Relaxed point defects in Zn2SiO4 (Pbca)

Each is one defect in a periodic cell, named by the atoms that it adds and removes. Nearby atoms may have rearranged, and its site needn't be the most stable one. Unless it was free, the lattice is the bulk crystal's, which may come from another functional.

Co in place of one Si atom (CoO64Si15Zn32, charge -2, atomic moments summing to 2.9 μB), loosely relaxed in r2SCAN:
112
Lattice="-6.1083 0 -9.6763 -6.1083 0 9.6763 -6.1083 10.9044 0" pbc="T T T"
Si -11.405 9.545 -8.491
Zn -9.527 7.176 -7.92
O -11.206 8.178 -7.595
O -9.725 5.299 -7.441
O -11.636 10.748 -7.405
O -7.129 2.713 -6.923
Zn -8.828 1.762 -6.62
Si -6.896 4.071 -6.002
Zn -10.017 4.791 -5.587
Zn -11.289 10.186 -5.581
O -5.584 3.889 -5.06
O -8.182 4.338 -5.037
O -9.626 9.388 -5.039
O -13.144 9.835 -5.021
O -8.716 1.495 -4.654
O -12.622 6.93 -4.681
O -5.213 1.058 -4.607
O -10.019 6.503 -4.564
Zn -7.069 0.715 -4.035
Zn -8.075 6.118 -3.943
Si -3.91 1.342 -3.678
Si -10.012 1.371 -3.672
Si -11.345 6.79 -3.679
Zn -11.888 3.725 -3.064
Zn -9.483 9.133 -3.073
Zn -5.768 3.717 -3.028
O -10.201 2.73 -2.756
O -11.17 8.149 -2.755
O -4.098 2.669 -2.73
O -3.657 0.114 -2.627
O -9.756 0.167 -2.599
O -5.713 5.508 -2.607
O -11.636 5.592 -2.603
O -6.692 0.11 -2.223
O -7.187 2.634 -2.135
O -8.67 5.655 -2.145
O -14.225 8.161 -2.081
O -8.191 8.224 -1.967
Zn -8.792 3.745 -1.821
Zn -12.556 9.139 -1.804
Zn -6.482 9.203 -1.753
Si -6.97 1.325 -1.163
Si -14.419 6.792 -1.185
Si -8.363 6.858 -1.063
Zn -5.194 6.42 -1.026
Zn -10.12 0.681 -0.764
Zn -4.01 0.69 -0.8
Zn -11.221 6.148 -0.776
O -13.102 6.49 -0.269
O -8.258 1.033 -0.216
O -2.172 1.091 -0.212
O -11.783 1.475 -0.182
O -5.664 1.482 -0.196
O -7.027 6.591 -0.175
O -15.691 6.88 -0.178
O -9.637 6.945 -0.046
O -8.624 3.924 0.153
O -2.565 3.971 0.162
O -11.246 4.332 0.173
O -5.158 4.394 0.196
O -12.683 9.408 0.17
O -6.609 9.471 0.233
O -10.092 9.838 0.217
O -16.21 9.833 0.256
Zn -13.106 4.725 0.74
Zn -6.971 4.806 0.714
Zn -14.345 10.16 0.803
Zn -8.265 10.207 0.822
Si -9.943 4.027 1.106
Si -3.878 4.114 1.13
Si -11.387 9.53 1.152
Zn -11.874 1.712 1.795
Zn -5.741 1.742 1.767
O -10.16 2.647 1.981
O -4.062 2.739 2.044
Zn -9.573 7.1 2.076
O -11.215 8.189 2.083
O -9.697 5.185 2.21
O -11.628 10.757 2.214
O -12.779 5.263 2.572
O -6.705 5.284 2.605
O -14.27 8.279 2.611
O -14.714 10.791 2.61
O -8.598 10.773 2.655
O -7.097 2.704 2.777
O -8.12 8.236 2.767
Zn -8.806 1.757 3.048
Zn -12.628 7.175 3.015
Zn -6.474 7.167 3.028
Si -14.444 9.551 3.648
Si -6.902 4.069 3.684
Si -8.342 9.556 3.727
Zn -10.056 4.75 4.092
Zn -11.293 10.189 4.052
O -5.577 3.965 4.637
O -9.845 6.615 4.592
O -13.155 9.894 4.578
O -8.178 4.294 4.658
O -9.64 9.458 4.712
O -12.914 7.147 4.866
O -8.727 1.485 5.016
O -5.204 1.083 5.067
Zn -8.235 6.199 5.529
Zn -7.063 0.716 5.606
Co -11.293 6.906 5.835
Zn -9.614 9.132 6.715
O -6.755 0.174 7.445
O -8.576 5.615 7.378
O -11.126 8.175 7.373
O -7.159 2.74 7.605
Zn -8.863 3.756 7.861
Si -6.983 1.379 8.523

Co in place of one Si atom (CoO64Si15Zn32, atomic moments summing to 4.8 μB), loosely relaxed in r2SCAN:
112
Lattice="-6.1083 0 -9.6763 -6.1083 0 9.6763 -6.1083 10.9044 0" pbc="T T T"
Si -11.389 9.549 -8.503
Zn -9.517 7.186 -7.894
O -11.193 8.187 -7.595
O -9.742 5.305 -7.449
O -11.623 10.761 -7.428
O -7.139 2.73 -6.915
Zn -8.824 1.739 -6.624
Si -6.936 4.088 -6.004
Zn -10.089 4.746 -5.621
Zn -11.279 10.2 -5.601
O -8.233 4.37 -5.059
O -5.631 3.969 -5.031
O -9.622 9.406 -5.025
O -13.134 9.821 -5.044
O -8.7 1.495 -4.657
O -12.667 6.942 -4.67
O -5.202 1.076 -4.613
O -10.08 6.522 -4.63
Zn -8.239 6.144 -4.061
Zn -7.056 0.692 -4.049
Si -3.891 1.349 -3.686
Si -10.001 1.378 -3.679
Si -11.373 6.814 -3.688
Zn -5.781 3.659 -3.068
Zn -9.489 9.159 -3.056
Zn -11.883 3.722 -3.049
O -10.199 2.736 -2.767
O -4.084 2.698 -2.759
O -11.171 8.163 -2.763
O -3.643 0.133 -2.619
O -9.742 0.183 -2.594
O -5.535 5.495 -2.562
O -11.631 5.602 -2.619
O -6.702 0.129 -2.22
O -8.565 5.61 -2.228
O -7.164 2.683 -2.097
O -14.224 8.167 -2.08
O -8.123 8.178 -2.071
Zn -8.819 3.725 -1.804
Zn -12.543 9.157 -1.791
Zn -6.474 9.221 -1.742
Si -6.958 1.344 -1.154
Si -14.43 6.813 -1.166
Si -8.318 6.823 -1.154
Zn -10.112 0.706 -0.759
Zn -3.999 0.696 -0.792
Zn -11.269 6.152 -0.788
Zn -5.169 6.169 -0.787
O -8.252 1.067 -0.207
O -2.157 1.099 -0.209
O -11.767 1.496 -0.166
O -5.651 1.485 -0.187
O -13.127 6.519 -0.232
O -7.016 6.539 -0.218
O -15.726 6.933 -0.184
O -9.619 6.936 -0.176
O -8.687 3.959 0.165
O -2.593 3.968 0.171
O -11.29 4.368 0.199
O -5.191 4.377 0.226
O -12.682 9.414 0.178
O -6.598 9.441 0.218
O -16.2 9.832 0.23
O -10.082 9.829 0.213
Zn -13.146 4.735 0.753
Zn -7.039 4.753 0.771
Zn -14.339 10.19 0.788
Zn -8.247 10.233 0.803
Si -9.99 4.084 1.138
Si -3.888 4.092 1.156
Si -11.38 9.538 1.152
Zn -11.869 1.734 1.807
Zn -5.753 1.721 1.783
Zn -9.498 7.178 1.803
O -10.186 2.736 2.069
O -4.081 2.737 2.078
O -11.184 8.179 2.064
O -9.741 5.294 2.21
O -11.622 10.746 2.229
O -12.799 5.288 2.587
O -6.704 5.296 2.611
O -14.681 10.769 2.612
O -8.594 10.753 2.64
O -7.122 2.723 2.748
O -14.25 8.217 2.708
O -8.134 8.189 2.769
Zn -8.812 1.74 3.036
Zn -12.59 7.179 2.966
Zn -6.453 7.18 3.038
Si -6.929 4.072 3.673
Si -14.433 9.547 3.671
Si -8.332 9.533 3.703
Zn -10.074 4.719 4.037
Zn -11.273 10.204 4.065
O -8.229 4.329 4.622
O -13.132 9.827 4.611
O -5.631 3.957 4.653
O -9.63 9.408 4.689
O -9.965 6.527 4.922
O -12.795 6.997 4.918
O -8.704 1.476 5.009
O -5.194 1.077 5.064
Zn -7.049 0.694 5.613
Zn -8.181 6.113 5.604
Co -11.361 6.853 5.974
Zn -9.488 9.206 6.674
O -11.151 8.267 7.088
O -8.584 5.607 7.431
O -6.721 0.181 7.457
O -7.146 2.745 7.615
Zn -8.843 3.728 7.878
Si -6.962 1.389 8.533

Co in place of one Si atom (CoO64Si15Zn32, charge +2, atomic moments summing to 0.9 μB), loosely relaxed in r2SCAN:
112
Lattice="-6.1083 0 -9.6763 -6.1083 0 9.6763 -6.1083 10.9044 0" pbc="T T T"
Si -11.376 9.544 -8.513
Zn -9.517 7.175 -7.86
O -11.183 8.183 -7.6
O -9.752 5.294 -7.457
O -11.616 10.758 -7.441
O -7.141 2.74 -6.911
Zn -8.824 1.723 -6.634
Si -6.961 4.092 -5.999
Zn -10.137 4.735 -5.638
Zn -11.278 10.204 -5.609
O -8.262 4.395 -5.069
O -5.667 4.015 -4.997
O -9.622 9.417 -5.008
O -13.134 9.816 -5.045
O -8.699 1.489 -4.66
O -12.692 6.942 -4.664
O -5.194 1.093 -4.627
O -10.101 6.531 -4.646
Zn -7.047 0.693 -4.066
Zn -8.293 6.133 -4.081
Si -10.002 1.367 -3.689
Si -3.883 1.364 -3.699
Si -11.388 6.82 -3.689
Zn -5.788 3.649 -3.071
Zn -11.876 3.71 -3.041
Zn -9.52 9.183 -3.035
O -10.201 2.713 -2.762
O -4.078 2.737 -2.794
O -11.182 8.163 -2.758
O -9.764 0.152 -2.61
O -3.636 0.163 -2.615
O -11.637 5.6 -2.625
O -5.512 5.601 -2.563
O -8.513 5.571 -2.254
O -6.709 0.147 -2.23
O -7.139 2.718 -2.071
O -8.113 8.138 -2.128
O -14.236 8.157 -2.093
Zn -8.834 3.697 -1.793
Zn -12.547 9.175 -1.798
Zn -6.528 9.215 -1.741
Si -6.946 1.356 -1.151
Si -14.441 6.816 -1.156
Si -8.311 6.795 -1.186
Zn -10.104 0.708 -0.773
Zn -3.989 0.701 -0.781
Zn -11.282 6.147 -0.793
Zn -5.172 6.179 -0.666
O -8.251 1.081 -0.215
O -2.138 1.085 -0.211
O -11.75 1.498 -0.164
O -5.642 1.484 -0.182
O -13.14 6.514 -0.229
O -7.016 6.515 -0.233
O -9.613 6.924 -0.218
O -15.733 6.964 -0.173
O -8.712 3.96 0.171
O -2.595 3.959 0.175
O -11.307 4.374 0.212
O -5.194 4.371 0.21
O -12.681 9.4 0.172
O -6.585 9.413 0.202
O -16.19 9.827 0.213
O -10.068 9.823 0.199
Zn -13.154 4.722 0.76
Zn -7.057 4.711 0.783
Zn -14.33 10.203 0.764
Zn -8.231 10.228 0.8
Si -11.369 9.541 1.135
Si -10.006 4.1 1.15
Si -3.892 4.075 1.155
Zn -9.464 7.194 1.745
Zn -11.867 1.733 1.808
Zn -5.762 1.715 1.791
O -11.16 8.176 2.045
O -4.091 2.732 2.085
O -10.2 2.776 2.129
O -9.763 5.324 2.217
O -11.621 10.739 2.219
O -12.8 5.299 2.601
O -6.702 5.293 2.604
O -14.65 10.723 2.612
O -8.592 10.74 2.634
O -7.147 2.726 2.737
O -14.242 8.146 2.796
O -8.126 8.172 2.763
Zn -12.564 7.173 2.877
Zn -8.811 1.699 3.015
Zn -6.446 7.176 3.037
Si -6.945 4.07 3.662
Si -14.427 9.521 3.697
Si -8.323 9.519 3.691
Zn -10.091 4.593 3.981
Zn -11.257 10.211 4.045
O -8.263 4.358 4.603
O -13.112 9.787 4.635
O -5.666 3.951 4.662
O -9.63 9.363 4.672
O -8.688 1.476 4.999
O -10.05 6.475 5.035
O -12.712 6.965 4.961
O -5.194 1.066 5.05
Zn -7.043 0.688 5.614
Zn -8.141 6.049 5.651
Co -11.381 6.835 5.986
Zn -9.425 9.219 6.63
O -11.186 8.234 6.95
O -6.689 0.163 7.454
O -8.622 5.597 7.452
O -7.14 2.722 7.603
Zn -8.825 3.694 7.898
Si -6.942 1.377 8.535
